Relaxed structures from a DFT study of the reaction O-H* + HfCl4 → O-HfCl3* + HCl (first ligand exchange) on hydroxylated β-Ga2O3(010), with 5.8 terminal OH and 5.8 bridging OH per nm²

They can include metastable forms and reference structures, such as a clean host or a free molecule. Learned potentials proposed many of the starting structures, and made any amorphous part.

A slab (Cl3Ga48H31HfO88), relaxed in r2SCAN+rVV10 with the first 64 atoms held:
171
Lattice="11.595 0 0 -2.9132 11.8541 0 0 0 27.5" pbc="T T F"
H 0.086 2.013 6
H 5.876 2.017 6.003
H 3.481 5.823 6.08
H 9.279 5.826 6.08
H 0.776 6.104 6.14
H 6.575 6.106 6.142
H 3.143 9.469 6.338
H 8.938 9.467 6.337
O 2.661 6.245 6.365
O 8.458 6.245 6.366
O -0.102 5.953 6.536
O 5.697 5.956 6.537
O 2.764 10.25 6.752
O 8.56 10.249 6.751
O -0.211 1.915 6.909
O 5.583 1.913 6.912
H -0.789 7.461 7.334
H 5.008 7.463 7.335
H 4.661 0.448 7.402
H 10.461 0.448 7.402
H -1.98 11.414 7.382
H 3.818 11.414 7.382
H 4.384 3.201 7.571
H 10.173 3.206 7.567
Ga 0.117 4.928 8.009
Ga 5.914 4.929 8.009
Ga 2.827 6.977 7.999
Ga 8.624 6.977 8
O 1.466 0.061 8.066
O 7.263 0.061 8.067
O -1.32 7.886 8.054
O 4.477 7.888 8.054
O 1.3 11.826 8.139
O 7.098 11.827 8.137
O 1.547 3.789 8.156
O 7.344 3.789 8.156
O 4.306 3.982 8.152
O 10.102 3.982 8.155
O 1.374 8.075 8.207
O 7.172 8.075 8.207
Ga 1.709 9.922 8.244
Ga 7.506 9.922 8.243
Ga 1.116 1.959 8.26
Ga 6.912 1.959 8.261
Ga 2.921 4.041 9.534
Ga 8.717 4.042 9.535
Ga 4.236 1.048 9.645
Ga 10.034 1.049 9.644
O 2.686 2.036 9.598
O 8.483 2.036 9.598
O 0.06 5.902 9.586
O 5.857 5.903 9.587
O 2.857 5.961 9.554
O 8.654 5.961 9.555
Ga -0.029 7.827 9.558
Ga 5.768 7.827 9.558
O 0.17 9.835 9.603
O 5.967 9.835 9.604
Ga -1.381 10.825 9.586
Ga 4.416 10.825 9.586
O 2.834 9.941 9.747
O 8.632 9.941 9.747
O 0.026 1.931 9.768
O 5.823 1.93 9.769
O -1.294 7.877 11.04
O 4.512 7.879 11.049
O 1.543 3.849 11.132
O 7.339 3.851 11.133
O 4.151 3.98 11.051
O 9.949 3.98 11.051
Ga -0.032 4.839 11.069
Ga 5.761 4.847 11.081
Ga 2.904 7.005 11.068
Ga 8.692 6.999 11.078
O 1.33 8.012 11.135
O 7.126 8.008 11.14
O 4.274 0.046 11.184
O 10.074 0.049 11.188
Ga 1.328 1.874 11.218
Ga 7.128 1.871 11.217
Ga 1.548 9.991 11.207
Ga 7.343 9.987 11.209
O -1.405 11.818 11.153
O 4.395 11.817 11.153
O 2.774 2.056 12.646
Ga 2.99 4.051 12.573
Ga 8.78 4.05 12.56
O 0.047 5.891 12.579
O 5.842 5.891 12.594
O 2.821 5.97 12.587
O 8.619 5.966 12.604
Ga -0.124 7.81 12.555
Ga 5.675 7.81 12.59
O 0.087 9.801 12.647
O 5.893 9.803 12.641
Ga 4.352 1.068 12.72
Ga 10.152 1.06 12.733
O 5.97 1.922 12.747
O 8.576 2.06 12.655
O 2.704 9.943 12.736
O 8.499 9.938 12.738
Ga -1.486 10.808 12.701
Ga 4.321 10.806 12.703
O 0.17 1.929 12.752
O 4.285 3.98 14.017
O 10.078 3.999 14.028
O -1.411 7.839 14.023
O 4.396 7.875 14.043
Ga 0.082 4.858 14.088
Ga 5.857 4.888 14.13
Ga 2.812 6.99 14.119
O 1.239 7.964 14.141
O 4.27 0.048 14.246
Ga 1.444 1.89 14.235
Ga 7.225 1.879 14.237
O 1.643 3.897 14.155
O 7.419 3.897 14.155
Ga 8.584 6.972 14.154
O 7.025 7.942 14.164
Ga 1.433 9.98 14.215
Ga 7.22 9.963 14.221
O 4.397 11.816 14.247
O 10.098 0.042 14.266
O -1.417 11.813 14.252
Ga 3.19 4.019 15.546
Ga 8.914 4.012 15.485
Ga -0.264 7.847 15.479
O 2.823 2.159 15.618
O 8.637 2.173 15.618
O 2.804 5.918 15.62
O 5.856 5.94 15.649
O 0.107 5.958 15.588
Ga 5.492 7.855 15.597
O 0.044 9.69 15.621
O 5.849 9.718 15.591
O 8.596 9.788 15.632
O 0.114 2.004 15.722
O 5.913 1.959 15.732
O 8.665 5.93 15.682
O 2.726 9.913 15.691
Ga 4.264 1.042 15.813
Ga 10.075 1.045 15.824
Ga -1.421 10.789 15.798
Ga 4.383 10.783 15.804
H -0.292 5.485 16.344
H 3.296 6.431 16.331
H 5.344 5.445 16.355
H 6.468 1.633 16.473
H 0.665 1.71 16.472
H 8.103 9.751 16.468
H 2.191 10.204 16.456
O 4.2 7.703 16.929
O 4.233 4.348 17.027
O 10.019 4.431 17.065
O -1.249 7.609 17.122
O 4.369 0.022 17.302
O -1.444 11.75 17.326
O 4.402 11.845 17.275
O 10.234 0.156 17.377
H 4.695 3.61 17.434
H 10.19 3.747 17.724
Hf 8.826 6.172 17.703
H -2.331 11.723 17.723
H 0.58 11.808 17.715
H 4.588 7.49 17.783
H 3.606 11.711 17.807
H 6.444 11.852 17.759
Cl 7.239 7.988 17.949
H -0.893 8.101 17.872
Cl 7.226 4.435 18.212
Cl 9.98 6.168 19.785

A slab (Cl3Ga48H31HfO88), relaxed in r2SCAN+rVV10 with the first 64 atoms held:
171
Lattice="11.595 0 0 -2.9132 11.8541 0 0 0 27.5" pbc="T T F"
H 0.086 2.013 6
H 5.876 2.017 6.003
H 3.481 5.823 6.08
H 9.279 5.826 6.08
H 0.776 6.104 6.14
H 6.575 6.106 6.142
H 3.143 9.469 6.338
H 8.938 9.467 6.337
O 2.661 6.245 6.365
O 8.458 6.245 6.366
O -0.102 5.953 6.536
O 5.697 5.956 6.537
O 2.764 10.25 6.752
O 8.56 10.249 6.751
O -0.211 1.915 6.909
O 5.583 1.913 6.912
H -0.789 7.461 7.334
H 5.008 7.463 7.335
H 4.661 0.448 7.402
H 10.461 0.448 7.402
H -1.98 11.414 7.382
H 3.818 11.414 7.382
H 4.384 3.201 7.571
H 10.173 3.206 7.567
Ga 0.117 4.928 8.009
Ga 5.914 4.929 8.009
Ga 2.827 6.977 7.999
Ga 8.624 6.977 8
O 1.466 0.061 8.066
O 7.263 0.061 8.067
O -1.32 7.886 8.054
O 4.477 7.888 8.054
O 1.3 11.826 8.139
O 7.098 11.827 8.137
O 1.547 3.789 8.156
O 7.344 3.789 8.156
O 4.306 3.982 8.152
O 10.102 3.982 8.155
O 1.374 8.075 8.207
O 7.172 8.075 8.207
Ga 1.709 9.922 8.244
Ga 7.506 9.922 8.243
Ga 1.116 1.959 8.26
Ga 6.912 1.959 8.261
Ga 2.921 4.041 9.534
Ga 8.717 4.042 9.535
Ga 4.236 1.048 9.645
Ga 10.034 1.049 9.644
O 2.686 2.036 9.598
O 8.483 2.036 9.598
O 0.06 5.902 9.586
O 5.857 5.903 9.587
O 2.857 5.961 9.554
O 8.654 5.961 9.555
Ga -0.029 7.827 9.558
Ga 5.768 7.827 9.558
O 0.17 9.835 9.603
O 5.967 9.835 9.604
Ga -1.381 10.825 9.586
Ga 4.416 10.825 9.586
O 2.834 9.941 9.747
O 8.632 9.941 9.747
O 0.026 1.931 9.768
O 5.823 1.93 9.769
O 4.15 3.978 11.047
O -1.294 7.877 11.041
O 4.51 7.88 11.048
O 1.541 3.849 11.128
O 7.34 3.847 11.134
O 9.949 3.979 11.05
Ga -0.034 4.839 11.068
Ga 5.762 4.839 11.07
Ga 2.904 7.005 11.072
Ga 8.692 6.998 11.08
O 1.332 8.014 11.138
O 7.126 8.009 11.138
O 4.274 0.048 11.188
O 10.073 0.048 11.188
Ga 1.33 1.87 11.215
Ga 7.127 1.867 11.222
Ga 1.553 9.994 11.214
Ga 7.342 9.987 11.207
O -1.404 11.815 11.153
O 4.397 11.813 11.158
O 2.771 2.057 12.644
Ga 2.982 4.05 12.559
Ga 8.78 4.044 12.559
O 0.048 5.897 12.574
O 5.844 5.892 12.575
O 2.818 5.969 12.593
O 8.62 5.96 12.604
Ga -0.119 7.815 12.554
Ga 5.674 7.812 12.585
O 5.889 9.804 12.644
Ga 4.355 1.072 12.727
Ga 10.147 1.057 12.734
O 0.163 1.931 12.742
O 5.977 1.916 12.748
O 8.576 2.06 12.661
O 0.093 9.796 12.652
O 2.708 9.948 12.747
O 8.501 9.935 12.733
Ga -1.481 10.801 12.698
Ga 4.322 10.817 12.721
O 4.28 3.992 14.002
O 10.08 4.003 14.024
O -1.401 7.833 14.024
O 4.4 7.847 14.048
O 1.638 3.904 14.142
Ga 0.08 4.867 14.083
Ga 5.861 4.886 14.097
Ga 2.816 6.967 14.141
Ga 1.417 1.885 14.224
O 7.419 3.896 14.168
Ga 8.593 6.967 14.154
O 7.034 7.936 14.151
O 1.257 7.959 14.158
Ga 1.449 9.987 14.234
Ga 7.226 9.961 14.215
O -1.429 11.809 14.245
O 10.089 0.04 14.267
O 4.261 0.053 14.253
Ga 7.223 1.875 14.267
O 4.383 11.82 14.276
Ga 3.179 3.994 15.511
Ga 8.931 4.013 15.489
Ga -0.251 7.85 15.478
O 2.763 2.153 15.615
O 8.637 2.18 15.629
O 5.897 5.94 15.617
O 0.123 5.957 15.591
Ga 5.515 7.854 15.583
O 0.044 9.693 15.616
O 5.859 9.706 15.575
O 8.598 9.783 15.632
O 0.085 2.013 15.708
O 5.846 1.959 15.659
O 2.833 5.885 15.66
O 8.688 5.932 15.688
O 2.728 9.942 15.716
Ga 4.217 1.047 15.822
Ga 10.057 1.032 15.836
Ga -1.422 10.79 15.795
Ga 4.401 10.782 15.839
H 5.852 2.708 16.282
H 5.46 5.442 16.35
H -0.28 5.481 16.343
H 3.354 6.402 16.354
H 0.644 1.732 16.455
H 8.093 9.8 16.462
H 2.203 10.27 16.478
O 4.463 4.029 16.864
O 4.234 7.64 16.917
O 10.033 4.431 17.072
O -1.224 7.613 17.128
O 4.36 0.023 17.296
O -1.439 11.736 17.33
O 10.282 0.137 17.376
O 4.619 11.589 17.424
H 6.741 0.192 17.727
H 10.197 3.744 17.728
Hf 8.854 6.183 17.707
H -2.339 11.732 17.702
H 0.58 11.787 17.72
H 6.489 11.792 17.745
H 4.199 4.004 17.787
H 4.593 7.682 17.808
H -0.887 8.139 17.863
Cl 7.259 7.988 17.962
Cl 7.239 4.455 18.222
Cl 10.011 6.156 19.789

A slab (Cl3Ga48H31HfO88), relaxed in r2SCAN+rVV10 with the first 64 atoms held:
171
Lattice="11.595 0 0 -2.9132 11.8541 0 0 0 27.5" pbc="T T F"
H 0.086 2.013 6
H 5.876 2.017 6.003
H 3.481 5.823 6.08
H 9.279 5.826 6.08
H 0.776 6.104 6.14
H 6.575 6.106 6.142
H 3.143 9.469 6.338
H 8.938 9.467 6.337
O 2.661 6.245 6.366
O 8.458 6.245 6.366
O -0.102 5.953 6.536
O 5.697 5.956 6.538
O 2.764 10.25 6.752
O 8.56 10.249 6.75
O -0.211 1.915 6.909
O 5.583 1.913 6.912
H -0.789 7.461 7.334
H 5.008 7.463 7.335
H 4.661 0.448 7.402
H 10.461 0.448 7.402
H -1.98 11.414 7.382
H 3.818 11.414 7.382
H 4.384 3.201 7.571
H 10.173 3.206 7.567
Ga 0.117 4.928 8.009
Ga 5.914 4.929 8.009
Ga 2.827 6.977 7.999
Ga 8.624 6.977 8
O 1.466 0.061 8.066
O 7.262 0.062 8.067
O -1.32 7.886 8.054
O 4.476 7.888 8.054
O 1.3 11.826 8.138
O 7.098 11.827 8.137
O 1.547 3.789 8.156
O 7.344 3.789 8.156
O 4.306 3.982 8.152
O 10.102 3.982 8.155
O 1.374 8.075 8.206
O 7.172 8.075 8.206
Ga 1.709 9.922 8.244
Ga 7.506 9.922 8.244
Ga 1.116 1.959 8.26
Ga 6.912 1.959 8.261
Ga 2.921 4.041 9.534
Ga 8.717 4.042 9.535
Ga 4.236 1.048 9.644
Ga 10.034 1.049 9.644
O 2.686 2.036 9.598
O 8.483 2.036 9.598
O 0.06 5.902 9.586
O 5.857 5.903 9.587
O 2.857 5.961 9.554
O 8.654 5.961 9.554
Ga -0.03 7.827 9.558
Ga 5.768 7.827 9.558
O 0.17 9.834 9.603
O 5.967 9.835 9.604
Ga -1.381 10.825 9.586
Ga 4.416 10.825 9.586
O 2.834 9.941 9.747
O 8.632 9.941 9.747
O 0.026 1.931 9.768
O 5.823 1.93 9.769
O -1.292 7.884 11.038
O 4.505 7.879 11.04
O 1.541 3.849 11.133
O 7.338 3.851 11.135
O 4.154 3.983 11.05
O 9.943 3.98 11.056
Ga -0.04 4.839 11.072
Ga 5.766 4.848 11.086
Ga 2.894 7.008 11.059
Ga 8.7 7.003 11.071
O 1.328 8.017 11.136
O 7.128 8.01 11.136
O 10.072 0.048 11.187
O 4.275 0.051 11.189
Ga 1.326 1.872 11.222
Ga 7.126 1.872 11.217
Ga 1.546 9.995 11.21
Ga 7.348 9.994 11.212
O -1.402 11.818 11.155
O 4.394 11.814 11.156
Ga 2.984 4.045 12.556
Ga 8.777 4.047 12.582
O 0.042 5.901 12.574
O 5.839 5.894 12.605
O 2.813 5.964 12.574
O 8.613 5.966 12.588
Ga -0.128 7.823 12.566
Ga 5.681 7.809 12.552
O 0.091 9.815 12.641
O 5.893 9.79 12.647
Ga 4.35 1.068 12.73
Ga 10.148 1.065 12.733
O 0.17 1.922 12.744
O 5.966 1.926 12.744
O 2.776 2.066 12.664
O 8.569 2.055 12.651
O 2.706 9.938 12.743
O 8.509 9.941 12.74
Ga -1.479 10.821 12.713
Ga 4.323 10.802 12.705
O 4.274 4.027 14.024
O 10.056 4.006 14.032
O -1.416 7.869 14.013
O 4.389 7.851 14.024
Ga 0.046 4.888 14.095
Ga 2.785 6.999 14.084
Ga 8.616 6.952 14.136
O 1.232 7.966 14.137
O 10.068 0.021 14.246
Ga 7.226 1.884 14.232
O 1.612 3.903 14.169
O 7.432 3.915 14.173
Ga 5.876 4.891 14.151
O 7.058 7.946 14.152
Ga 1.434 9.974 14.224
Ga 7.256 9.963 14.231
O 4.279 0.052 14.264
Ga 1.403 1.893 14.269
O -1.426 11.832 14.266
O 4.369 11.808 14.254
Ga 3.145 4.018 15.488
Ga 5.561 7.843 15.473
Ga -0.309 7.864 15.533
O 5.838 2.036 15.632
O 8.591 2.127 15.595
O 2.807 2.185 15.647
Ga 8.961 3.984 15.583
O 2.781 5.909 15.597
O 0.096 5.969 15.594
O 0.05 9.709 15.584
O 5.834 9.676 15.599
O 0.032 1.953 15.656
O 5.823 5.931 15.681
O 8.655 5.898 15.666
O 2.747 9.852 15.723
O 8.549 9.89 15.73
Ga 10.019 1.006 15.821
Ga 4.245 1.054 15.825
Ga -1.401 10.808 15.82
Ga 4.384 10.789 15.804
H -0.083 2.759 16.203
H -0.36 5.479 16.321
H 3.193 6.385 16.343
H 9.158 6.408 16.37
H 6.285 2.241 16.468
H 2.213 10.23 16.456
H 8.013 10.254 16.473
O 10.39 4.025 16.83
O -1.331 7.505 17.022
O 4.157 4.25 17.12
O 4.482 7.428 17.079
O 4.48 0.047 17.302
O 7.315 11.82 17.277
O -1.205 11.57 17.432
O 4.506 11.576 17.413
H -1.752 8.24 17.476
H 0.886 0.115 17.743
H 10.106 4.042 17.749
Hf 5.676 5.698 17.703
H 4.314 8.123 17.725
H 0.693 11.741 17.704
H 6.455 11.685 17.709
H 3.634 11.815 17.758
H 3.796 3.771 17.875
Cl 7.297 3.876 17.869
Cl 7.278 7.408 18.244
Cl 4.547 5.627 19.796

A slab (Cl3Ga48H31HfO88), relaxed in r2SCAN+rVV10 with the first 64 atoms held:
171
Lattice="11.595 0 0 -2.9132 11.8541 0 0 0 27.5" pbc="T T F"
H 0.086 2.013 6
H 5.876 2.017 6.003
H 3.481 5.823 6.08
H 9.279 5.826 6.08
H 0.776 6.104 6.14
H 6.575 6.106 6.142
H 3.143 9.469 6.338
H 8.938 9.467 6.337
O 2.661 6.245 6.365
O 8.458 6.245 6.366
O -0.102 5.953 6.536
O 5.697 5.956 6.537
O 2.764 10.25 6.752
O 8.56 10.249 6.751
O -0.211 1.915 6.909
O 5.583 1.913 6.912
H -0.789 7.461 7.334
H 5.008 7.463 7.335
H 4.661 0.448 7.402
H 10.461 0.448 7.402
H -1.98 11.414 7.382
H 3.818 11.414 7.382
H 4.384 3.201 7.571
H 10.173 3.206 7.567
Ga 0.117 4.928 8.009
Ga 5.914 4.929 8.009
Ga 2.827 6.977 7.999
Ga 8.624 6.977 8
O 1.466 0.061 8.066
O 7.263 0.061 8.067
O -1.32 7.886 8.054
O 4.477 7.888 8.054
O 1.3 11.826 8.139
O 7.098 11.827 8.137
O 1.547 3.789 8.156
O 7.344 3.789 8.156
O 4.306 3.982 8.152
O 10.102 3.982 8.155
O 1.374 8.075 8.207
O 7.172 8.075 8.207
Ga 1.709 9.922 8.244
Ga 7.506 9.922 8.243
Ga 1.116 1.959 8.26
Ga 6.912 1.959 8.261
Ga 2.921 4.041 9.534
Ga 8.717 4.042 9.535
Ga 4.236 1.048 9.645
Ga 10.034 1.049 9.644
O 2.686 2.036 9.598
O 8.483 2.036 9.598
O 0.06 5.902 9.586
O 5.857 5.903 9.587
O 2.857 5.961 9.554
O 8.654 5.961 9.555
Ga -0.029 7.827 9.558
Ga 5.768 7.827 9.558
O 0.17 9.835 9.603
O 5.967 9.835 9.604
Ga -1.381 10.825 9.586
Ga 4.416 10.825 9.586
O 2.834 9.941 9.747
O 8.632 9.941 9.747
O 0.026 1.931 9.768
O 5.823 1.93 9.769
O 4.145 3.967 11.049
O -1.292 7.878 11.04
O 4.504 7.878 11.04
O 1.537 3.841 11.139
O 7.343 3.851 11.131
O 9.947 3.984 11.052
Ga -0.035 4.84 11.072
Ga 5.757 4.827 11.063
Ga 2.898 7 11.076
Ga 8.692 7.003 11.073
O 1.331 8.014 11.14
O 7.124 8.013 11.131
O 4.276 0.051 11.188
O 10.068 0.054 11.192
Ga 1.326 1.866 11.223
Ga 7.134 1.873 11.219
Ga 1.544 9.995 11.209
Ga 7.342 9.995 11.199
O -1.397 11.813 11.162
O 4.394 11.819 11.152
Ga 2.98 4.038 12.568
Ga 8.782 4.055 12.568
O 0.058 5.9 12.575
O 5.834 5.882 12.563
O 2.814 5.954 12.591
O 8.619 5.975 12.601
Ga -0.12 7.817 12.559
Ga 5.671 7.799 12.565
O 0.089 9.803 12.649
O 5.878 9.804 12.631
Ga 4.36 1.077 12.726
Ga 10.144 1.059 12.749
O 5.975 1.935 12.739
O 2.769 2.052 12.671
O 8.577 2.066 12.661
O 2.706 9.942 12.736
O 8.497 9.948 12.724
Ga -1.483 10.814 12.72
Ga 4.313 10.82 12.706
O 0.178 1.896 12.754
O 4.284 3.998 14.011
O 10.086 4.02 14.008
O -1.381 7.836 14.031
O 4.38 7.84 14.017
Ga 0.083 4.893 14.1
Ga 5.874 4.887 14.091
Ga 2.81 6.942 14.143
Ga 8.6 7.005 14.133
O 7.007 7.918 14.114
O 4.262 0.045 14.243
O 1.636 3.905 14.178
O 7.44 3.919 14.176
O 1.262 7.942 14.163
Ga 1.466 9.976 14.225
Ga 7.187 9.959 14.182
O 10.06 0.032 14.281
Ga 1.405 1.889 14.271
Ga 7.216 1.896 14.259
O -1.463 11.798 14.32
O 4.361 11.828 14.254
Ga 3.206 3.986 15.531
Ga 9.002 3.995 15.521
Ga -0.226 7.846 15.513
Ga 5.484 7.845 15.541
O 8.552 9.677 15.527
O 0.012 1.992 15.626
O 5.814 1.98 15.625
O 8.584 2.165 15.63
O 0.091 5.948 15.632
O 5.9 5.949 15.61
O 0.082 9.716 15.57
O 5.841 9.685 15.567
O 2.765 2.146 15.659
O 2.844 5.877 15.681
O 8.65 5.918 15.669
O 2.763 9.89 15.721
Ga 4.214 1.027 15.812
Ga -1.465 10.659 15.77
Ga 4.406 10.802 15.808
Ga 10.009 1.026 15.856
H 5.771 2.74 16.234
H 0.008 2.731 16.257
H 5.448 5.467 16.342
H -0.377 5.458 16.354
H 3.358 6.398 16.373
H 9.13 6.367 16.392
H 8.091 9.59 16.387
H 2.238 10.282 16.458
O 4.526 4.027 16.876
O 10.292 4.095 16.889
O 4.402 7.495 17.001
O -1.219 7.798 17.079
O 4.53 0.004 17.256
O 10.386 0.155 17.38
O 4.668 11.583 17.396
H 4.126 8.237 17.546
O -1.707 10.849 17.602
H 6.778 0.153 17.72
H -2.596 11.296 17.702
H 4.235 4.062 17.791
H 9.991 4.065 17.802
H 0.891 11.579 17.829
H 6.663 11.652 17.777
Cl 7.611 8.983 18.508
Hf -1.555 8.834 18.611
Cl 0.556 9.696 19.34
Cl -1.652 7.194 20.308
